Relaxed structures: Pm-3m SrMnO3(100) on Cmcm Gd3NbO7(010)

2 cells of SrMnO3(100) on 1 of Gd3NbO7(010), with [010] along [100]; the film is strained by −0.9% and −1.9% in the plane and +1.2% along its normal. The learned potential PET-MAD placed the film on the substrate, for up to three pairs of terminations. DFT then relaxed up to 6 Å on each side of the interface, with the rest of the substrate held and the rest of the film rigid, and the same atoms of each slab alone.

The strained slab of Pm-3m SrMnO3(100) alone (24 Mn, 72 O and 24 Sr atoms), relaxed in r2SCAN+rVV10:
120
Lattice="7.4295 0 0 0 7.5122 0 0 0 34.56" pbc="T T F"
O 3.5 1.775 6.808
O 7.147 1.78 6.809
O 1.611 3.624 6.794
O 5.321 3.687 6.794
O 3.432 5.536 6.809
O 7.215 5.531 6.808
O 1.607 7.443 6.794
O 5.326 7.38 6.794
Mn 3.466 3.656 6.91
Mn 7.18 3.656 6.91
Mn 3.465 7.412 6.91
Mn 7.18 7.412 6.909
Sr 1.609 1.778 8.6
Sr 5.323 1.778 8.606
Sr 1.609 5.534 8.606
Sr 5.323 5.534 8.6
O 3.466 3.655 8.716
O 7.18 3.656 8.716
O 3.466 7.412 8.716
O 7.181 7.411 8.716
O 3.413 1.778 10.621
O 7.233 1.778 10.621
O 5.323 3.603 10.621
O 1.608 3.708 10.62
Mn 3.466 3.656 10.631
Mn 7.18 3.656 10.631
O 3.518 5.534 10.621
O 7.128 5.534 10.621
O 1.608 7.359 10.621
Mn 3.466 7.412 10.631
Mn 7.18 7.412 10.632
O 5.323 7.465 10.62
Sr 1.608 1.778 12.515
Sr 5.323 1.778 12.515
O 3.466 3.656 12.515
O 7.18 3.656 12.515
Sr 1.608 5.534 12.515
Sr 5.323 5.534 12.515
O 3.466 7.412 12.515
O 7.18 7.412 12.515
O 3.466 1.778 14.432
O 7.18 1.778 14.432
O 1.608 3.656 14.432
Mn 3.466 3.656 14.432
O 5.323 3.656 14.432
Mn 7.18 3.656 14.432
O 3.466 5.534 14.432
O 7.18 5.534 14.432
O 1.608 7.412 14.432
Mn 3.466 7.412 14.432
O 5.323 7.412 14.432
Mn 7.18 7.412 14.432
Sr 1.608 1.778 16.349
Sr 5.323 1.778 16.349
O 3.466 3.656 16.349
O 7.18 3.656 16.349
Sr 1.608 5.534 16.349
Sr 5.323 5.534 16.349
O 3.466 7.412 16.349
O 7.18 7.412 16.349
O 3.466 1.778 18.266
O 7.18 1.778 18.266
O 1.608 3.656 18.266
Mn 3.466 3.656 18.266
O 5.323 3.656 18.266
Mn 7.18 3.656 18.266
O 3.466 5.534 18.266
O 7.18 5.534 18.266
O 1.608 7.412 18.266
Mn 3.466 7.412 18.266
O 5.323 7.412 18.266
Mn 7.18 7.412 18.266
Sr 1.608 1.778 20.183
Sr 5.323 1.778 20.183
O 3.466 3.656 20.183
O 7.18 3.656 20.183
Sr 1.608 5.534 20.183
Sr 5.323 5.534 20.183
O 3.466 7.412 20.183
O 7.18 7.412 20.183
O 3.466 1.778 22.1
O 7.18 1.778 22.1
O 1.608 3.656 22.1
Mn 3.466 3.656 22.1
O 5.323 3.656 22.1
Mn 7.18 3.656 22.1
O 3.466 5.534 22.1
O 7.18 5.534 22.1
O 1.608 7.412 22.1
Mn 3.466 7.412 22.1
O 5.323 7.412 22.1
Mn 7.18 7.412 22.1
Sr 1.607 1.777 24.006
Sr 5.321 1.778 24.007
O 3.465 3.656 24.021
O 7.181 3.657 24.021
Sr 1.607 5.534 24.007
Sr 5.322 5.534 24.006
O 3.466 7.413 24.021
O 7.18 7.412 24.021
O 3.47 1.777 25.938
O 7.177 1.777 25.937
O 1.609 3.651 25.935
O 5.323 3.658 25.934
O 3.463 5.533 25.937
O 7.184 5.533 25.938
O 1.609 7.415 25.934
O 5.323 7.407 25.935
Mn 3.465 3.656 25.97
Mn 7.18 3.656 25.971
Mn 3.465 7.412 25.971
Mn 7.18 7.412 25.97
Sr 1.609 1.779 27.743
Sr 5.325 1.78 27.743
Sr 1.61 5.536 27.743
Sr 5.324 5.535 27.743
O 3.466 3.655 27.86
O 7.18 3.654 27.86
O 3.465 7.41 27.86
O 7.181 7.411 27.86

The interface (24 Gd, 24 Mn, 8 Nb, 128 O and 24 Sr atoms), relaxed in r2SCAN+rVV10:
208
Lattice="7.4295 0 0 0 7.5122 0 0 0 60.48" pbc="T T F"
O 7.335 5.635 7.778
Gd 1.547 5.61 9.038
Gd 5.756 5.65 9.106
O 3.644 5.625 9.806
O 1.539 0.115 10.037
O 5.791 0.143 10.136
O 1.534 3.604 10.056
O 5.805 3.636 10.093
O 7.403 5.635 10.685
Nb 7.361 0.064 11.232
Nb 7.415 3.691 11.22
Gd 3.456 7.41 11.31
Gd 3.731 3.886 11.354
O 7.427 1.883 11.995
O 3.72 1.876 12.405
O 1.428 4.003 12.626
O 5.974 3.968 12.648
O 1.549 7.329 12.595
O 3.734 5.658 12.663
O 6.204 7.237 12.742
Gd 1.722 1.889 13.7
Gd 5.713 1.872 13.699
Gd 5.481 5.612 14.083
Gd 1.943 5.657 14.054
O 0 1.878 15.074
O 0 5.634 15.142
O 2.255 0.239 15.203
O 5.174 0.239 15.203
O 2.255 3.517 15.203
O 5.174 3.517 15.203
O 3.715 5.634 15.81
Gd 0 0 16.507
Nb 3.715 0 16.507
Gd 0 3.756 16.507
Nb 3.715 3.756 16.507
O 3.715 1.878 17.205
O 2.255 3.995 17.812
O 5.174 3.995 17.812
O 2.255 7.274 17.812
O 5.174 7.274 17.812
O 0 1.878 17.873
O 0 5.634 17.941
Gd 1.99 1.878 18.952
Gd 5.439 1.878 18.952
Gd 1.725 5.634 19.334
Gd 5.705 5.634 19.334
O 3.715 1.878 20.346
O 3.715 5.634 20.413
O 1.46 0.239 20.474
O 5.97 0.239 20.474
O 1.46 3.517 20.474
O 5.97 3.517 20.474
O 0 5.634 21.081
Nb 0 0 21.779
Gd 3.715 0 21.779
Nb 0 3.756 21.779
Gd 3.715 3.756 21.779
O 0 1.878 22.477
O 3.715 1.878 23.145
O 1.46 3.995 23.083
O 5.97 3.995 23.083
O 1.46 7.274 23.083
O 5.97 7.274 23.083
O 3.715 5.634 23.212
Gd 1.77 1.876 24.203
Gd 5.657 1.881 24.208
Gd 2.006 5.615 24.621
Gd 5.424 5.653 24.623
O 0.002 1.885 25.547
O 2.204 0.204 25.714
O 2.291 3.518 25.737
O 5.222 3.555 25.715
O 5.157 0.237 25.758
O 0 5.634 25.819
O 3.713 5.636 26.34
Gd 0.191 0.119 26.858
Gd 7.237 3.643 26.868
Nb 3.677 3.814 27.153
Nb 3.745 7.453 27.161
O 3.712 1.879 27.563
O 7.422 1.876 28.267
O 5.299 3.908 28.299
O 2.121 7.365 28.301
O 2.25 3.984 28.397
O 5.142 7.281 28.43
Gd 1.962 1.905 29.289
Gd 5.455 1.856 29.292
O 3.708 1.903 30.372
O 1.486 1.886 31.567
O 5.932 1.879 31.568
Sr 3.71 3.858 31.737
O 1.852 5.644 31.686
O 5.569 5.645 31.687
Sr 3.712 7.438 31.736
Sr 7.422 3.864 31.821
Sr 7.427 7.418 31.821
O 3.71 1.887 33.342
O 1.854 0.016 33.528
O 5.567 0.015 33.529
Mn 1.823 1.887 33.499
Mn 5.597 1.886 33.499
O 1.854 3.759 33.527
O 5.566 3.758 33.526
Mn 1.861 5.644 33.546
Mn 5.56 5.644 33.547
O 3.711 5.646 33.599
O 7.425 5.642 33.601
O 7.425 1.889 33.729
O 1.927 1.887 35.446
O 5.494 1.888 35.446
Sr 3.711 0.012 35.488
Sr 7.426 0.008 35.509
Sr 3.711 3.762 35.487
Sr 7.425 3.767 35.509
O 1.85 5.643 35.493
O 5.571 5.643 35.493
O 1.853 0.009 37.375
O 5.568 0.009 37.375
Mn 1.853 1.887 37.375
O 3.711 1.887 37.375
Mn 5.568 1.887 37.375
O 7.426 1.887 37.375
O 1.853 3.765 37.375
O 5.568 3.765 37.375
Mn 1.853 5.643 37.375
O 3.711 5.643 37.375
Mn 5.568 5.643 37.375
O 7.426 5.643 37.375
Sr 3.711 0.009 39.292
Sr 7.426 0.009 39.292
O 1.853 1.887 39.292
O 5.568 1.887 39.292
Sr 3.711 3.765 39.292
Sr 7.426 3.765 39.292
O 1.853 5.643 39.292
O 5.568 5.643 39.292
O 1.853 0.009 41.21
O 5.568 0.009 41.21
Mn 1.853 1.887 41.21
O 3.711 1.887 41.21
Mn 5.568 1.887 41.21
O 7.426 1.887 41.21
O 1.853 3.765 41.21
O 5.568 3.765 41.21
Mn 1.853 5.643 41.21
O 3.711 5.643 41.21
Mn 5.568 5.643 41.21
O 7.426 5.643 41.21
Sr 3.711 0.009 43.127
Sr 7.426 0.009 43.127
O 1.853 1.887 43.127
O 5.568 1.887 43.127
Sr 3.711 3.765 43.127
Sr 7.426 3.765 43.127
O 1.853 5.643 43.127
O 5.568 5.643 43.127
O 1.853 0.009 45.044
O 5.568 0.009 45.044
Mn 1.853 1.887 45.044
O 3.711 1.887 45.044
Mn 5.568 1.887 45.044
O 7.426 1.887 45.044
O 1.853 3.765 45.044
O 5.568 3.765 45.044
Mn 1.853 5.643 45.044
O 3.711 5.643 45.044
Mn 5.568 5.643 45.044
O 7.426 5.643 45.044
Sr 3.711 0.009 46.961
Sr 7.426 0.009 46.961
O 1.853 1.887 46.961
O 5.568 1.887 46.961
Sr 3.711 3.765 46.961
Sr 7.426 3.765 46.961
O 1.853 5.643 46.961
O 5.568 5.643 46.961
O 1.853 0.008 48.881
O 5.569 0.008 48.881
Mn 1.852 1.887 48.874
O 3.711 1.885 48.882
Mn 5.568 1.887 48.874
O 7.425 1.887 48.883
O 1.855 3.764 48.881
O 5.568 3.764 48.881
Mn 1.853 5.643 48.874
O 3.711 5.643 48.883
Mn 5.567 5.643 48.874
O 7.425 5.641 48.882
O 1.854 1.887 50.797
O 5.569 1.887 50.797
O 1.854 5.643 50.797
O 5.569 5.643 50.797
Sr 3.711 0.009 50.867
Sr 7.426 0.009 50.868
Sr 3.711 3.765 50.868
Sr 7.426 3.765 50.867
O 1.865 0.008 52.725
O 5.563 0.011 52.724
Mn 1.853 1.888 52.662
Mn 5.568 1.888 52.662
O 1.848 3.767 52.724
O 5.58 3.764 52.725
Mn 1.853 5.645 52.662
Mn 5.567 5.644 52.662
O 3.71 1.894 52.764
O 7.427 1.877 52.763
O 3.713 5.633 52.763
O 7.425 5.65 52.764

The strained slab of Pm-3m SrMnO3(100) alone (24 Mn, 72 O and 24 Sr atoms), relaxed in r2SCAN+rVV10:
120
Lattice="7.4295 0 0 0 7.5122 0 0 0 34.56" pbc="T T F"
O 1.852 1.891 6.707
O 5.567 1.891 6.707
O 1.852 5.648 6.707
O 5.567 5.648 6.707
Sr 3.71 0.013 6.87
Sr 7.424 0.013 6.87
Sr 3.71 3.77 6.87
Sr 7.424 3.77 6.87
O 1.852 0.013 8.621
O 5.567 0.013 8.621
Mn 1.852 1.891 8.601
O 3.71 1.891 8.621
Mn 5.567 1.891 8.601
O 7.424 1.891 8.621
O 1.852 3.769 8.621
O 5.567 3.769 8.621
Mn 1.852 5.647 8.601
O 3.71 5.647 8.621
Mn 5.567 5.647 8.601
O 7.424 5.647 8.621
Sr 3.71 0.013 10.589
Sr 7.424 0.013 10.589
O 1.852 1.891 10.56
O 5.567 1.891 10.56
Sr 3.71 3.769 10.589
Sr 7.424 3.769 10.589
O 1.852 5.647 10.56
O 5.567 5.647 10.56
O 1.852 0.013 12.466
O 5.567 0.013 12.466
Mn 1.852 1.891 12.466
O 3.71 1.891 12.466
Mn 5.567 1.891 12.466
O 7.424 1.891 12.466
O 1.852 3.769 12.466
O 5.567 3.769 12.466
Mn 1.852 5.647 12.466
O 3.71 5.647 12.466
Mn 5.567 5.647 12.466
O 7.424 5.647 12.466
Sr 3.71 0.013 14.383
Sr 7.424 0.013 14.383
O 1.852 1.891 14.383
O 5.567 1.891 14.383
Sr 3.71 3.769 14.383
Sr 7.424 3.769 14.383
O 1.852 5.647 14.383
O 5.567 5.647 14.383
O 1.852 0.013 16.3
O 5.567 0.013 16.3
Mn 1.852 1.891 16.3
O 3.71 1.891 16.3
Mn 5.567 1.891 16.3
O 7.424 1.891 16.3
O 1.852 3.769 16.3
O 5.567 3.769 16.3
Mn 1.852 5.647 16.3
O 3.71 5.647 16.3
Mn 5.567 5.647 16.3
O 7.424 5.647 16.3
Sr 3.71 0.013 18.218
Sr 7.424 0.013 18.218
O 1.852 1.891 18.218
O 5.567 1.891 18.218
Sr 3.71 3.769 18.218
Sr 7.424 3.769 18.218
O 1.852 5.647 18.218
O 5.567 5.647 18.218
O 1.852 0.013 20.135
O 5.567 0.013 20.135
Mn 1.852 1.891 20.135
O 3.71 1.891 20.135
Mn 5.567 1.891 20.135
O 7.424 1.891 20.135
O 1.852 3.769 20.135
O 5.567 3.769 20.135
Mn 1.852 5.647 20.135
O 3.71 5.647 20.135
Mn 5.567 5.647 20.135
O 7.424 5.647 20.135
Sr 3.71 0.013 22.052
Sr 7.424 0.013 22.052
O 1.852 1.891 22.052
O 5.567 1.891 22.052
Sr 3.71 3.769 22.052
Sr 7.424 3.769 22.052
O 1.852 5.647 22.052
O 5.567 5.647 22.052
O 1.852 0.013 23.972
O 5.568 0.013 23.972
Mn 1.851 1.891 23.965
O 3.709 1.89 23.973
Mn 5.566 1.891 23.965
O 7.424 1.891 23.974
O 1.854 3.769 23.972
O 5.566 3.769 23.972
Mn 1.852 5.647 23.965
O 3.709 5.648 23.974
Mn 5.566 5.647 23.965
O 7.424 5.646 23.973
O 1.853 1.891 25.888
O 5.568 1.892 25.888
O 1.853 5.648 25.888
O 5.568 5.647 25.888
Sr 3.71 0.013 25.957
Sr 7.425 0.013 25.959
Sr 3.71 3.769 25.959
Sr 7.425 3.769 25.957
O 1.864 0.012 27.816
O 5.562 0.016 27.815
Mn 1.851 1.893 27.753
Mn 5.567 1.893 27.753
O 1.847 3.772 27.815
O 5.579 3.768 27.816
Mn 1.852 5.649 27.753
Mn 5.566 5.649 27.753
O 3.709 1.898 27.855
O 7.426 1.882 27.854
O 3.712 5.638 27.854
O 7.424 5.654 27.855
